Relaxed structures: Fm-3m Th(100) on I4/mcm Ta2Ni(110)

5 cells of Th(100) on 3 of Ta2Ni(110), with [001] along [1-1-1]; the film is strained by +2.1% and −1.9% in the plane and +0.6% along its normal. The learned potential PET-MAD placed the film on the substrate, for up to three pairs of terminations. DFT then relaxed up to 6 Å on each side of the interface, with the rest of the substrate held and the rest of the film rigid, and the same atoms of each slab alone.

The interface (Ni18Ta36Th25), relaxed in r2SCAN+rVV10:
79
Lattice="-2.4157 4.3605 0 -12.0784 -4.3605 0 0 0 38.4" pbc="T T F"
Ta -9.665 -2.177 7.604
Ta -7.25 2.184 7.604
Ta -2.418 2.184 7.604
Ni -13.289 0.002 8.06
Ni -10.873 0.003 8.059
Ni -8.458 0.002 8.06
Ni -6.042 0.003 8.059
Ni -3.626 0.002 8.06
Ni -1.21 0.003 8.059
Ta -12.08 -2.178 8.937
Ta -7.249 -2.178 8.937
Ta -4.833 2.182 8.937
Ta -9.667 -0.793 10.271
Ta -4.836 -0.793 10.271
Ta -12.081 0.795 10.269
Ta -7.249 0.795 10.269
Ta -2.418 0.795 10.269
Ta -2.42 3.567 10.271
Ta -12.078 -2.179 11.647
Ta -7.247 -2.179 11.647
Ta -4.831 2.181 11.647
Ni -13.286 0 12.417
Ni -10.87 0 12.417
Ni -8.455 0 12.417
Ni -6.039 0 12.417
Ni -3.624 0 12.417
Ni -1.208 0 12.417
Ta -9.663 -2.18 13.211
Ta -7.247 2.18 13.211
Ta -2.416 2.18 13.211
Ta -12.077 -3.557 14.574
Ta -12.066 -0.792 14.581
Ta -7.259 -0.795 14.607
Ta -2.418 -0.803 14.574
Ta -9.65 0.794 14.607
Ta -4.843 0.791 14.581
Ta -9.629 -2.162 16.024
Ta -7.28 2.159 16.024
Ta -2.416 2.181 15.991
Ni -13.295 0.005 16.717
Ni -3.614 -0.004 16.717
Ni -10.855 0.011 16.761
Ni -6.053 -0.013 16.76
Ni -1.209 0.001 16.75
Ni -8.454 -0.003 16.855
Ta -12.098 -2.181 17.645
Ta -4.812 2.182 17.646
Ta -7.246 -2.183 17.895
Ta -4.722 -0.806 18.769
Ta -12.184 0.797 18.771
Ta -9.783 -0.813 18.918
Ta -7.122 0.804 18.916
Ta -2.423 0.791 18.871
Ta -2.415 3.579 18.868
Th -12.476 -2.419 20.93
Th -4.443 2.453 20.933
Th -5.285 -0.981 21.54
Th -8.461 0.027 21.497
Th -11.637 1.03 21.543
Th -14.08 -0.451 23.847
Th -2.842 0.503 23.846
Th -10.677 -1.316 23.941
Th -6.247 1.369 23.941
Th -7.254 -2.153 24.025
Th -12.809 -2.592 26.416
Th -5.079 -0.848 26.416
Th -8.46 0.024 26.416
Th -11.842 0.896 26.416
Th -4.112 2.64 26.416
Th -7.257 -2.151 28.766
Th -10.639 -1.279 28.766
Th -14.021 -0.407 28.766
Th -2.909 0.465 28.766
Th -6.29 1.337 28.766
Th -12.815 -2.586 31.08
Th -5.085 -0.842 31.08
Th -8.467 0.031 31.08
Th -11.849 0.903 31.08
Th -4.119 2.647 31.08

The strained slab of Fm-3m Th(100) alone (Th25), relaxed in r2SCAN+rVV10:
25
Lattice="-2.4157 4.3605 0 -12.0784 -4.3605 0 0 0 22.4" pbc="T T F"
Th -12.819 -2.563 6.256
Th -5.09 -0.818 6.258
Th -8.472 0.054 6.262
Th -11.853 0.926 6.262
Th -4.123 2.67 6.252
Th -7.259 -2.125 8.71
Th -10.648 -1.258 8.709
Th -14.03 -0.386 8.707
Th -2.913 0.49 8.707
Th -6.291 1.365 8.707
Th -12.817 -2.565 11.209
Th -5.087 -0.821 11.209
Th -8.469 0.051 11.209
Th -11.851 0.923 11.209
Th -4.121 2.667 11.209
Th -7.265 -2.124 13.559
Th -10.647 -1.252 13.559
Th -14.029 -0.38 13.559
Th -2.917 0.492 13.559
Th -6.299 1.364 13.559
Th -12.824 -2.559 15.873
Th -5.093 -0.815 15.873
Th -8.475 0.057 15.873
Th -11.857 0.929 15.873
Th -4.127 2.674 15.873

The interface (Ni18Ta36Th25), relaxed in r2SCAN+rVV10:
79
Lattice="-2.4157 4.3605 0 -12.0784 -4.3605 0 0 0 38.4" pbc="T T F"
Ta -12.075 -2.181 7.477
Ta -7.244 -2.181 7.477
Ta -4.829 2.179 7.477
Ta -9.66 -0.774 8.61
Ta -4.829 -0.774 8.61
Ta -12.075 0.768 8.608
Ta -7.243 0.768 8.608
Ta -2.412 0.768 8.608
Ta -2.413 3.586 8.61
Ta -12.08 -2.181 10.023
Ta -7.248 -2.181 10.023
Ta -4.833 2.18 10.023
Ni -13.283 0 10.769
Ni -10.868 -0.002 10.768
Ni -8.452 0 10.769
Ni -6.037 -0.002 10.768
Ni -3.62 0 10.769
Ni -1.206 -0.002 10.768
Ta -9.662 -2.18 11.603
Ta -7.246 2.181 11.603
Ta -2.415 2.181 11.603
Ta -12.078 -3.567 12.953
Ta -12.078 -0.794 12.953
Ta -7.247 -0.794 12.953
Ta -2.416 -0.794 12.953
Ta -9.663 0.794 12.953
Ta -4.831 0.794 12.953
Ta -9.663 -2.18 14.34
Ta -7.247 2.18 14.34
Ta -2.416 2.18 14.34
Ni -13.287 -0.011 15.143
Ni -10.873 0.003 15.132
Ni -8.444 0.007 15.126
Ni -6.048 0.004 15.138
Ni -3.63 0.006 15.128
Ni -1.204 -0.008 15.132
Ta -12.086 -2.2 15.918
Ta -4.84 2.191 15.903
Ta -7.229 -2.181 15.962
Ta -9.635 -0.806 17.228
Ta -4.866 -0.755 17.299
Ta -12.069 0.774 17.304
Ta -7.248 0.819 17.337
Ta -2.419 0.772 17.286
Ta -2.408 3.569 17.351
Ta -12.126 -2.309 18.58
Ta -4.859 2.252 18.553
Ta -7.339 -2.136 18.684
Ni -10.843 -0.282 19.331
Ni -8.505 0.082 19.462
Ni -3.623 0.149 19.465
Ni -13.217 -0.151 19.6
Ni -1.255 0.029 19.644
Ni -6.032 0.116 19.564
Th -6.921 2.517 20.866
Th -2.815 2.259 20.957
Th -11.587 -2.827 21.481
Th -10.695 0.568 21.598
Th -7.536 -0.63 21.759
Th -1.887 -0.043 23.856
Th -5.178 0.844 23.924
Th -13.013 -0.895 23.97
Th -9.622 -1.775 24.094
Th -8.559 1.743 24.074
Th -11.757 -3.074 26.487
Th -4.027 -1.33 26.487
Th -7.409 -0.458 26.487
Th -10.791 0.414 26.487
Th -3.061 2.158 26.487
Th -9.587 -1.761 28.837
Th -12.969 -0.889 28.837
Th -1.857 -0.017 28.837
Th -5.239 0.855 28.837
Th -8.621 1.727 28.837
Th -11.764 -3.068 31.151
Th -4.034 -1.324 31.151
Th -7.415 -0.451 31.151
Th -10.797 0.421 31.151
Th -3.067 2.165 31.151

The interface (Ni18Ta36Th25), relaxed in r2SCAN+rVV10:
79
Lattice="-2.4157 4.3605 0 -12.0784 -4.3605 0 0 0 36" pbc="T T F"
Ta -9.662 -0.843 6.527
Ta -4.831 -0.843 6.527
Ta -12.076 0.849 6.527
Ta -7.245 0.849 6.527
Ta -2.414 0.849 6.527
Ta -2.415 3.518 6.527
Ta -12.078 -2.178 7.542
Ta -7.247 -2.178 7.542
Ta -4.831 2.183 7.542
Ni -13.285 0.001 8.57
Ni -10.87 -0.001 8.57
Ni -8.454 0.001 8.57
Ni -6.039 -0.001 8.57
Ni -3.622 0.001 8.57
Ni -1.207 -0.001 8.57
Ta -9.665 -2.18 9.289
Ta -7.249 2.181 9.289
Ta -2.418 2.181 9.289
Ta -12.078 -3.555 10.721
Ta -12.079 -0.8 10.723
Ta -7.248 -0.8 10.723
Ta -2.417 -0.8 10.723
Ta -9.662 0.805 10.721
Ta -4.831 0.805 10.721
Ta -9.663 -2.18 12.07
Ta -7.247 2.18 12.07
Ta -2.416 2.18 12.07
Ni -13.286 0 12.864
Ni -10.87 0 12.864
Ni -8.455 0 12.864
Ni -6.039 0 12.864
Ni -3.624 0 12.864
Ni -1.208 0 12.864
Ta -12.078 -2.18 13.657
Ta -7.248 -2.177 13.666
Ta -4.831 2.176 13.666
Ta -12.071 0.801 15.048
Ta -2.422 3.56 15.046
Ta -9.659 -0.766 15.053
Ta -4.843 -0.792 15.068
Ta -7.237 0.792 15.069
Ta -2.42 0.767 15.051
Ta -12.079 -2.178 16.393
Ta -7.366 -2.114 16.401
Ta -4.709 2.116 16.402
Ni -3.558 -0.065 17.324
Ni -1.211 -0.051 17.272
Ni -13.287 0 17.256
Ni -10.866 0.051 17.28
Ni -8.52 0.065 17.329
Ni -6.039 0.003 17.408
Ta -7.247 2.182 17.643
Ta -9.816 -2.243 17.873
Ta -2.257 2.237 17.875
Th -7.785 -1.242 19.71
Th -4.266 1.193 19.724
Th -11.628 -0.514 19.83
Th -0.461 0.471 19.835
Th -7.231 2.157 20.514
Th -10.336 -2.622 22.43
Th -1.728 2.585 22.435
Th -2.6 -0.85 22.589
Th -6.035 -0.027 22.649
Th -9.463 0.803 22.584
Th -8.205 -1.33 25.036
Th -11.587 -0.458 25.036
Th -0.474 0.414 25.036
Th -3.856 1.286 25.036
Th -7.238 2.158 25.036
Th -10.383 -2.634 27.386
Th -2.653 -0.889 27.386
Th -6.035 -0.017 27.386
Th -9.417 0.855 27.386
Th -1.686 2.599 27.386
Th -8.211 -1.324 29.699
Th -11.593 -0.452 29.699
Th -0.481 0.42 29.699
Th -3.863 1.292 29.699
Th -7.245 2.164 29.699
